Relaxed structures: R-3m NaTlO2(10-14) on P4mm BaTiO3(110)

3 cells of NaTlO2(10-14) on 3 of BaTiO3(110), with [20-2-1] along [1-11]; the film is strained by +4.0% and −2.4% in the plane and −0.4% along its normal. The learned potential PET-MAD placed the film on the substrate, for up to three pairs of terminations. DFT then relaxed up to 6 Å on each side of the interface, with the rest of the substrate held and the rest of the film rigid, and the same atoms of each slab alone.

The interface (21 Ba, 30 Na, 123 O, 21 Ti and 30 Tl atoms), relaxed in r2SCAN+rVV10:
225
Lattice="4.0379 5.6231 0 -8.0758 5.6231 0 0 0 56" pbc="T T F"
O -6.103 7.019 6.725
O -2.065 7.019 6.725
O 1.973 7.019 6.725
Ba -4.04 5.618 7.746
Ba -0.002 5.618 7.746
Ba -4.04 11.241 7.746
O -4.111 2.929 7.908
O -0.074 2.929 7.908
O -4.111 8.552 7.908
Ti -1.979 2.592 7.989
Ti -6.017 8.215 7.989
Ti -1.979 8.215 7.989
O -6.12 4.353 9.232
O -2.082 4.353 9.232
O 1.956 4.353 9.232
O -2.053 1.456 9.396
O -6.091 7.079 9.396
O -2.053 7.079 9.396
Ba 0.016 2.79 10.745
Ti -5.972 5.542 10.702
Ti -1.935 5.542 10.702
Ti 2.103 5.542 10.702
O -4.129 5.612 10.7
O -0.091 5.612 10.7
O 3.947 5.612 10.7
Ba -4.022 8.413 10.745
Ba 0.016 8.413 10.745
O -2.063 4.217 12.128
O 1.974 4.217 12.128
O -6.101 7.029 12.128
O -2.063 7.029 12.128
O 1.974 7.029 12.128
O -2.063 9.841 12.128
Ti -1.951 2.812 13.534
O -0.085 2.812 13.534
Ba -8.063 5.623 13.534
Ba -4.025 5.623 13.534
Ba 0.013 5.623 13.534
Ti -5.989 8.435 13.534
O -4.123 8.435 13.534
Ti -1.951 8.435 13.534
O -0.085 8.435 13.534
O -2.063 4.217 14.939
O 1.974 4.217 14.939
O -6.101 7.029 14.939
O -2.063 7.029 14.939
O 1.974 7.029 14.939
O -2.063 9.841 14.939
Ba -4.025 2.812 16.345
Ba 0.013 2.812 16.345
Ti -5.989 5.623 16.345
O -4.123 5.623 16.345
Ti -1.951 5.623 16.345
O -0.085 5.623 16.345
Ti 2.087 5.623 16.345
O 3.953 5.623 16.345
Ba -4.025 8.435 16.345
O -2.063 4.217 17.751
O 1.974 4.217 17.751
O -6.101 7.029 17.751
O -2.063 7.029 17.751
O 1.974 7.029 17.751
O -2.063 9.841 17.751
Ti -1.951 2.812 19.157
O -0.085 2.812 19.157
Ba -8.063 5.623 19.157
Ba -4.025 5.623 19.157
Ba 0.013 5.623 19.157
Ti -5.989 8.435 19.157
O -4.123 8.435 19.157
Ti -1.951 8.435 19.157
O -0.085 8.435 19.157
O -6.093 4.253 20.538
O -6.108 7.081 20.525
O -2.061 4.235 20.603
O 1.968 4.241 20.594
O -2.058 7.081 20.568
O 1.968 7.054 20.551
Ba -0.021 2.833 21.905
Ba -4.011 8.402 21.933
Ba -4.04 2.82 21.986
Ti -5.976 5.532 21.953
O -0.078 5.647 22.003
Ti 2.09 5.567 21.957
O 3.939 5.627 21.96
O -4.12 5.669 22.003
Ti -1.935 5.608 22.061
O -2.043 1.516 23.323
O -6.065 4.264 23.301
O -6.217 7.063 23.288
O -1.966 7.08 23.415
O -2.052 4.316 23.473
O 1.977 4.368 23.453
Ti -6.167 8.261 24.637
Ti -1.897 2.625 24.747
O -4.157 8.435 24.655
Ba -3.981 11.133 24.77
O 0.004 3.079 24.9
Ba -4.195 5.485 24.935
Ba -0.025 5.753 24.927
Ti -2.36 8.231 24.965
O -3.684 2.935 25.286
O 2.27 6.825 25.911
O -6.041 7.165 25.977
O -2.159 9.716 26.075
O -2.257 6.914 26.156
Tl -3.961 2.895 27.701
O 3.134 4.392 27.898
Na -4.97 7.63 27.884
Na 0.592 3.653 27.965
Tl -6.79 4.858 28.002
O -4.451 4.987 28.03
O 0.223 6.401 27.954
O -1.754 3.278 28.101
Na -2.009 5.63 28.052
Tl 2.544 6.556 28.075
O 0.782 1.357 28.301
O -4.044 2.977 30.285
Na 2.95 4.24 30.348
O -6.699 4.728 30.256
O -1.405 1.054 30.368
Tl -1.775 3.323 30.366
Tl -4.425 5.167 30.359
O -2.159 5.62 30.434
Na 0.249 6.18 30.369
O -4.835 7.401 30.408
Tl 0.899 1.423 30.457
O 0.519 3.709 30.457
Na -2.36 8.022 30.506
Na -1.413 0.988 32.734
O 1.018 1.546 32.678
Na -4.105 2.862 32.734
O -1.674 3.421 32.678
Tl 0.606 3.8 32.733
Na -6.797 4.737 32.734
O -4.366 5.295 32.678
Tl -2.086 5.674 32.733
Tl -4.778 7.548 32.733
O 2.888 4.179 32.789
O 0.196 6.054 32.789
O -2.496 7.928 32.789
O 0.698 3.913 35.033
O -1.994 5.787 35.033
O -4.685 7.661 35.033
Na 0.959 1.48 35.089
Na -1.733 3.354 35.089
Tl 2.978 4.291 35.088
Na -4.425 5.229 35.089
Tl 0.286 6.166 35.088
O 2.568 6.545 35.144
Tl -2.406 8.04 35.088
O -0.124 8.42 35.144
O -2.816 10.294 35.144
Tl -1.38 1.035 37.444
Tl -4.072 2.909 37.444
Na 0.639 3.846 37.444
O 3.071 4.404 37.388
Tl -6.764 4.783 37.444
Na -2.053 5.72 37.444
O 0.379 6.279 37.388
Na -4.745 7.595 37.444
O -2.313 8.153 37.388
O 0.903 1.414 37.499
O -1.789 3.288 37.499
O -4.481 5.163 37.499
O -1.287 1.147 39.743
O -3.979 3.022 39.743
O -6.671 4.896 39.743
Tl 0.992 1.526 39.799
Tl -1.7 3.401 39.799
Na 3.011 4.338 39.799
Tl -4.392 5.275 39.799
Na 0.319 6.212 39.799
Na -2.373 8.087 39.799
O 0.583 3.78 39.854
O -2.109 5.655 39.854
O -4.801 7.529 39.854
O 1.085 1.639 42.099
O -1.607 3.514 42.099
O -4.299 5.388 42.099
Na -1.346 1.081 42.154
Na -4.038 2.955 42.154
Tl 0.672 3.892 42.154
O 2.955 4.272 42.209
Na -6.73 4.83 42.154
Tl -2.02 5.767 42.154
O 0.263 6.146 42.209
Tl -4.712 7.641 42.154
O -2.429 8.021 42.209
Na 1.026 1.573 44.509
Na -1.666 3.447 44.509
O 0.765 4.005 44.454
Tl 3.045 4.384 44.509
Na -4.358 5.322 44.509
O -1.927 5.88 44.454
Tl 0.353 6.259 44.509
O -4.619 7.754 44.454
Tl -2.339 8.133 44.509
O -1.403 1.015 44.565
O -4.095 2.89 44.565
O -6.787 4.764 44.565
Na 0.696 3.929 46.846
O 3.129 4.5 46.827
Na -1.996 5.804 46.846
O 0.437 6.374 46.827
Na -4.688 7.678 46.846
O -2.255 8.249 46.827
Tl -1.315 1.128 46.863
O 0.958 1.489 46.872
Tl -4.007 3.003 46.863
O -1.734 3.363 46.872
Tl -6.699 4.877 46.863
O -4.426 5.238 46.872
O -1.212 1.3 49.189
Tl 1.084 1.653 49.184
O -3.904 3.174 49.189
Tl -1.608 3.527 49.184
O -6.596 5.049 49.189
Tl -4.3 5.402 49.184
O 0.609 3.791 49.281
Na 3.035 4.382 49.252
O -2.083 5.665 49.281
Na 0.343 6.256 49.252
O -4.775 7.539 49.281
Na -2.349 8.131 49.252

The strained slab of R-3m NaTlO2(10-14) alone (30 Na, 60 O and 30 Tl atoms), relaxed in r2SCAN+rVV10:
120
Lattice="4.0379 5.6231 0 -8.0758 5.6231 0 0 0 34.56" pbc="T T F"
O 3.007 4.433 6.624
Na -2.073 5.7 6.65
O 0.315 6.307 6.624
Na -4.765 7.574 6.65
O -2.377 8.181 6.623
O 0.883 1.237 6.708
O -1.81 3.111 6.708
Na 0.619 3.826 6.65
O -4.502 4.986 6.708
Tl 2.57 6.544 6.714
Tl -0.122 8.418 6.714
Tl -2.814 10.293 6.714
O -1.328 1.077 9.017
Tl 0.942 1.435 9.036
O -4.02 2.952 9.016
Tl -1.75 3.309 9.036
O -6.712 4.826 9.017
Tl -4.442 5.183 9.036
O 0.535 3.683 9.072
Na 2.962 4.266 9.056
O -2.157 5.558 9.071
Na 0.27 6.14 9.055
O -4.849 7.432 9.071
Na -2.422 8.014 9.056
O 1.028 1.548 11.337
O -1.664 3.422 11.337
O -4.355 5.297 11.337
Na -1.403 0.99 11.393
Na -4.095 2.864 11.393
Tl 0.616 3.801 11.392
O 2.898 4.181 11.448
Na -6.787 4.738 11.393
Tl -2.076 5.676 11.392
O 0.206 6.055 11.448
Tl -4.768 7.55 11.392
O -2.486 7.93 11.448
Na 0.969 1.481 13.748
Na -1.723 3.356 13.748
O 0.709 3.914 13.692
Tl 2.988 4.293 13.747
Na -4.415 5.23 13.748
O -1.983 5.788 13.692
Tl 0.296 6.167 13.747
O -4.675 7.663 13.692
Tl -2.396 8.042 13.747
O 2.579 6.547 13.803
O -0.113 8.421 13.803
O -2.805 10.296 13.803
O 3.081 4.406 16.047
O 0.389 6.28 16.047
O -2.303 8.155 16.047
Tl -1.37 1.036 16.102
Tl -4.062 2.91 16.102
Na 0.649 3.848 16.103
Tl -6.754 4.785 16.102
Na -2.043 5.722 16.103
Na -4.734 7.596 16.103
O 0.913 1.416 16.158
O -1.779 3.29 16.158
O -4.471 5.164 16.158
O -1.277 1.149 18.402
O -3.969 3.023 18.402
O -6.661 4.898 18.402
Tl 1.002 1.528 18.458
Tl -1.69 3.402 18.458
O 0.593 3.782 18.513
Na 3.022 4.339 18.458
Tl -4.381 5.277 18.458
O -2.099 5.656 18.513
Na 0.33 6.214 18.458
O -4.791 7.531 18.513
Na -2.362 8.088 18.458
Na -1.336 1.082 20.813
O 1.095 1.641 20.758
Na -4.028 2.957 20.813
O -1.597 3.515 20.758
Tl 0.683 3.894 20.813
Na -6.72 4.831 20.813
O -4.289 5.389 20.758
Tl -2.009 5.768 20.813
Tl -4.701 7.643 20.813
O 2.965 4.274 20.868
O 0.273 6.148 20.868
O -2.419 8.022 20.868
O 0.775 4.007 23.113
O -1.917 5.881 23.113
O -4.609 7.756 23.113
O -1.393 1.017 23.224
Na 1.036 1.574 23.168
O -4.085 2.891 23.224
Na -1.656 3.449 23.168
Tl 3.055 4.386 23.168
O -6.777 4.766 23.224
Na -4.348 5.323 23.168
Tl 0.363 6.26 23.168
Tl -2.329 8.135 23.168
Tl -1.305 1.13 25.522
O 0.968 1.49 25.531
Tl -3.997 3.004 25.522
O -1.724 3.365 25.531
Na 0.706 3.931 25.505
O 3.139 4.501 25.486
Tl -6.689 4.879 25.522
O -4.416 5.239 25.531
Na -1.986 5.805 25.505
O 0.447 6.376 25.486
Na -4.678 7.68 25.505
O -2.245 8.25 25.486
O -1.202 1.302 27.848
Tl 1.094 1.654 27.843
O -3.894 3.176 27.848
Tl -1.598 3.529 27.843
O -6.586 5.05 27.848
Tl -4.29 5.403 27.843
O 0.619 3.792 27.94
Na 3.045 4.384 27.911
O -2.073 5.667 27.94
Na 0.353 6.258 27.911
O -4.765 7.541 27.94
Na -2.339 8.132 27.911
